Relaxed structures: SrInGeH

In SrInGeH, one Ge atom in 9 was replaced by As, Sn or Bi. All runs used one cell of 36 atoms, in which the atoms and the lattice relaxed.

SrInGeH (P3m1), relaxed in r2SCAN+D3(BJ)-ATM:
{"group": "P3m1", "cell": {"a": 4.418, "c": 5.107}, "sites": [["Ge", "1b", "1/3", "2/3", 0.6017], ["H", "1c", "2/3", "1/3", 0.0869], ["In", "1c", "2/3", "1/3", 0.4667], ["Sr", "1a", 0, 0, 0.0059]]}

As substituting for Ge in SrInGeH (P3m1), 1 in 9, relaxed in r2SCAN:
{"group": "R3m", "cell": {"a": 13.333, "c": 15.429}, "sites": [["As", "3a", 0, 0, 0.6952], ["Ge", "3a", 0, 0, 0.0186], ["Ge", "3a", 0, 0, 0.3551], ["Ge", "18c", 0.0009, 0.3317, 0.0213], ["H", "9b", 0.219, 0.1095, 0.8553], ["H", "9b", 0.2208, 0.1104, 0.5267], ["H", "9b", 0.2209, 0.1104, 0.1919], ["In", "9b", 0.2183, 0.4366, 0.3975], ["In", "9b", 0.2203, 0.1102, 0.0667], ["In", "9b", 0.2211, 0.1106, 0.4005], ["Sr", "9b", 0.1099, 0.555, 0.5542], ["Sr", "9b", 0.1107, 0.5553, 0.8893], ["Sr", "9b", 0.1108, 0.5554, 0.2245]]}

As substituting for Ge in SrInGeH (P3m1), 1 in 9, relaxed in PBEsol:
{"group": "R3m", "cell": {"a": 13.266, "c": 14.999}, "sites": [["As", "3a", 0, 0, 0.6964], ["Ge", "3a", 0, 0, 0.0161], ["Ge", "3a", 0, 0, 0.3529], ["Ge", "18c", 0.0012, 0.3316, 0.0192], ["H", "9b", 0.2207, 0.1103, 0.8591], ["H", "9b", 0.2209, 0.1105, 0.1954], ["H", "9b", 0.2211, 0.1105, 0.5303], ["In", "9b", 0.2179, 0.4358, 0.3972], ["In", "9b", 0.2201, 0.11, 0.0664], ["In", "9b", 0.221, 0.1105, 0.4004], ["Sr", "9b", 0.1105, 0.5552, 0.8879], ["Sr", "9b", 0.1106, 0.5553, 0.5518], ["Sr", "9b", 0.1109, 0.2219, 0.5569]]}

As substituting for Ge in SrInGeH (P3m1), 1 in 9, relaxed in HSE06:
{"group": "R3m", "cell": {"a": 13.369, "c": 15.386}, "sites": [["As", "3a", 0, 0, 0.6991], ["Ge", "3a", 0, 0, 0.0179], ["Ge", "3a", 0, 0, 0.3538], ["Ge", "18c", 0.0011, 0.3359, 0.6877], ["H", "9b", 0.2198, 0.1099, 0.5274], ["H", "9b", 0.2209, 0.1105, 0.1916], ["H", "9b", 0.2215, 0.1107, 0.8567], ["In", "9b", 0.218, 0.436, 0.3982], ["In", "9b", 0.2204, 0.1102, 0.0662], ["In", "9b", 0.221, 0.1105, 0.4008], ["Sr", "9b", 0.1104, 0.5552, 0.888], ["Sr", "9b", 0.1105, 0.5552, 0.5528], ["Sr", "9b", 0.111, 0.222, 0.5581]]}

Sn substituting for Ge in SrInGeH (P3m1), 1 in 9, relaxed in r2SCAN:
{"group": "R3m", "cell": {"a": 13.375, "c": 15.524}, "sites": [["Ge", "3a", 0, 0, 0.0207], ["Ge", "3a", 0, 0, 0.3543], ["Ge", "18c", 0.0001, 0.3356, 0.6869], ["H", "9b", 0.218, 0.4361, 0.5277], ["H", "9b", 0.2218, 0.1109, 0.5252], ["H", "9b", 0.2221, 0.4442, 0.8575], ["In", "9b", 0.216, 0.4321, 0.4026], ["In", "9b", 0.2218, 0.1109, 0.3999], ["In", "9b", 0.2222, 0.4443, 0.7326], ["Sn", "3a", 0, 0, 0.6994], ["Sr", "9b", 0.1103, 0.2206, 0.8861], ["Sr", "9b", 0.1104, 0.2209, 0.5554], ["Sr", "9b", 0.111, 0.2221, 0.2199]]}

Sn substituting for Ge in SrInGeH (P3m1), 1 in 9, relaxed in PBEsol:
{"group": "R3m", "cell": {"a": 13.317, "c": 15.055}, "sites": [["Ge", "3a", 0, 0, 0.0193], ["Ge", "3a", 0, 0, 0.3528], ["Ge", "18c", 0, 0.3356, 0.685], ["H", "9b", 0.2184, 0.4368, 0.5319], ["H", "9b", 0.222, 0.4439, 0.8613], ["H", "9b", 0.2221, 0.1111, 0.5292], ["In", "9b", 0.2159, 0.4317, 0.4022], ["In", "9b", 0.2218, 0.1109, 0.3996], ["In", "9b", 0.2221, 0.4442, 0.732], ["Sn", "3a", 0, 0, 0.6996], ["Sr", "9b", 0.1102, 0.2203, 0.5537], ["Sr", "9b", 0.1102, 0.2205, 0.8842], ["Sr", "9b", 0.1109, 0.2218, 0.2177]]}

Sn substituting for Ge in SrInGeH (P3m1), 1 in 9, relaxed in HSE06:
{"group": "R3m", "cell": {"a": 13.392, "c": 15.518}, "sites": [["Ge", "3a", 0, 0, 0.0204], ["Ge", "3a", 0, 0, 0.3541], ["Ge", "18c", 0.0001, 0.3356, 0.6866], ["H", "9b", 0.2181, 0.4361, 0.5273], ["H", "9b", 0.222, 0.111, 0.5249], ["H", "9b", 0.2222, 0.4443, 0.8572], ["In", "9b", 0.2161, 0.4323, 0.4026], ["In", "9b", 0.2219, 0.1109, 0.4], ["In", "9b", 0.2222, 0.4444, 0.7327], ["Sn", "3a", 0, 0, 0.6986], ["Sr", "9b", 0.1104, 0.2207, 0.8865], ["Sr", "9b", 0.1104, 0.2208, 0.5561], ["Sr", "9b", 0.111, 0.222, 0.2204]]}

Bi substituting for Ge in SrInGeH (P3m1), 1 in 9, relaxed in r2SCAN:
{"group": "R3m", "cell": {"a": 13.463, "c": 15.489}, "sites": [["Bi", "3a", 0, 0, 0.7052], ["Ge", "3a", 0, 0, 0.0185], ["Ge", "3a", 0, 0, 0.3531], ["Ge", "18c", 0.0014, 0.3387, 0.6868], ["H", "9b", 0.2182, 0.4363, 0.5247], ["H", "9b", 0.2195, 0.1098, 0.5264], ["H", "9b", 0.2213, 0.1107, 0.1894], ["In", "9b", 0.2098, 0.4195, 0.401], ["In", "9b", 0.2196, 0.1098, 0.4007], ["In", "9b", 0.2208, 0.1104, 0.0648], ["Sr", "9b", 0.1102, 0.5551, 0.2269], ["Sr", "9b", 0.111, 0.222, 0.886], ["Sr", "9b", 0.111, 0.222, 0.2199]]}

Bi substituting for Ge in SrInGeH (P3m1), 1 in 9, relaxed in PBEsol:
{"group": "R3m", "cell": {"a": 13.365, "c": 15.079}, "sites": [["Bi", "3a", 0, 0, 0.7055], ["Ge", "3a", 0, 0, 0.0159], ["Ge", "3a", 0, 0, 0.3504], ["Ge", "18c", 0.0017, 0.3393, 0.6838], ["H", "9b", 0.2182, 0.4363, 0.5278], ["H", "9b", 0.22, 0.11, 0.5299], ["H", "9b", 0.2218, 0.1109, 0.1932], ["In", "9b", 0.2095, 0.4189, 0.4002], ["In", "9b", 0.2195, 0.1097, 0.4008], ["In", "9b", 0.2208, 0.1104, 0.0651], ["Sr", "9b", 0.1105, 0.2211, 0.8845], ["Sr", "9b", 0.1109, 0.5555, 0.886], ["Sr", "9b", 0.1111, 0.2222, 0.5598]]}

Bi substituting for Ge in SrInGeH (P3m1), 1 in 9, relaxed in r2SCAN+D3(BJ)-ATM:
{"group": "R3m", "cell": {"a": 13.393, "c": 15.356}, "sites": [["Bi", "3a", 0, 0, 0.7051], ["Ge", "3a", 0, 0, 0.0181], ["Ge", "3a", 0, 0, 0.3522], ["Ge", "18c", 0.0016, 0.3389, 0.686], ["H", "9b", 0.2182, 0.4364, 0.5251], ["H", "9b", 0.2195, 0.1097, 0.5269], ["H", "9b", 0.2216, 0.1108, 0.1906], ["In", "9b", 0.2099, 0.4198, 0.4004], ["In", "9b", 0.2196, 0.1098, 0.4005], ["In", "9b", 0.2208, 0.1104, 0.0655], ["Sr", "9b", 0.1107, 0.5553, 0.2266], ["Sr", "9b", 0.1108, 0.2216, 0.8859], ["Sr", "9b", 0.111, 0.5555, 0.8868]]}

Bi substituting for Ge in SrInGeH (P3m1), 1 in 9, relaxed in HSE06:
{"group": "R3m", "cell": {"a": 13.458, "c": 15.478}, "sites": [["Bi", "3a", 0, 0, 0.7078], ["Ge", "3a", 0, 0, 0.018], ["Ge", "3a", 0, 0, 0.3512], ["Ge", "18c", 0.0012, 0.339, 0.6859], ["H", "9b", 0.2176, 0.4351, 0.5252], ["H", "9b", 0.2187, 0.1094, 0.5264], ["H", "9b", 0.2217, 0.1109, 0.1897], ["In", "9b", 0.2095, 0.4191, 0.4012], ["In", "9b", 0.2193, 0.1096, 0.4007], ["In", "9b", 0.2209, 0.1104, 0.0653], ["Sr", "9b", 0.1108, 0.2215, 0.8856], ["Sr", "9b", 0.111, 0.222, 0.561], ["Sr", "9b", 0.1111, 0.5556, 0.8862]]}
